Crystal record: Zn2Cd3In2S8 (F222)

This crystal was derived from Zn5In2S8 (I-4m2; itself a constructed crystal) by replacing 60% of the Zn by Cd in an ordered pattern.

We optimised the atoms and lattice with plane-wave r2SCAN in our DFT code, keeping the symmetry. We then ran the hybrid HSE06 (our DFT code) on the result. For comparison we relaxed it with PBEsol (our DFT code).

Computing times, on virtual CPUs of a shared AMD EPYC server
Method | k-points | One run
r2SCAN (our DFT code) | 5×5×5 | 3.1 min on 1 CPU
PBEsol (our DFT code) | 5×5×5 | 2 min on 1 CPU
MS0 (VASP) | 5×5×5 | not given
r2SCAN+D3(BJ)-ATM (our DFT code) | 5×5×5 | 94 s on 1 CPU
HSE06 (our DFT code) | 3×3×3 | 2.2 min on 2 CPUs
r2SCAN0 (our DFT code) | 3×3×3 | 3.6 min on 2 CPUs
One run is the wall time to compute the 15-atom cell from scratch, at fixed geometry with those k-points, plus any analysis of its bands, orbitals and charges, which differs between methods.

The formation energy's elemental references include the S8 molecule.

The crystal is orthorhombic (F222). Its primitive cell in extended XYZ format, in Å:
15
Lattice="-4.1056 4.1056 5.6089 4.1056 -4.1056 5.6089 3.9216 3.9216 -5.6089" pbc="T T T"
S 2.021 4.099 -1.349
S 4.099 2.021 1.349
S 1.9 -0.177 4.26
S -0.177 1.9 6.958
S 1.871 4.059 4.134
S -0.046 5.977 1.475
S -2.055 3.968 4.134
S -0.138 2.051 1.475
Cd 0 0 0
Cd 2.06 1.862 2.804
Cd 5.967 -2.046 2.804
Zn 2.149 -1.956 2.804
Zn 5.878 1.772 2.804
In 4.014 -0.092 5.502
In 4.014 -0.092 0.107

Property | Method and value
Band gap (eV) | r2SCAN gives 1.65, HSE06 gives 2.23, PBEsol gives 1.19
Formation energy (eV/atom) | r2SCAN gives −0.829, PBEsol gives −0.650
Volume per atom (Å³) | r2SCAN gives 24.08, PBEsol gives 23.43
Mean static permittivity | r2SCAN gives 9.4

In r2SCAN the gap is direct; the valence edge is mainly S p. r2SCAN0 typically makes a semiconductor's gap 0.7 eV too wide. The hybrid r2SCAN0 in our DFT code disagrees on the band gap, giving 3.16 eV.

At 0 K, r2SCAN finds no imaginary vibration at the zone centre. Its r2SCAN energy of mixing from Zn5In2S8 and Cd5In2S8 in the I-4m2 structure is +7 meV/atom.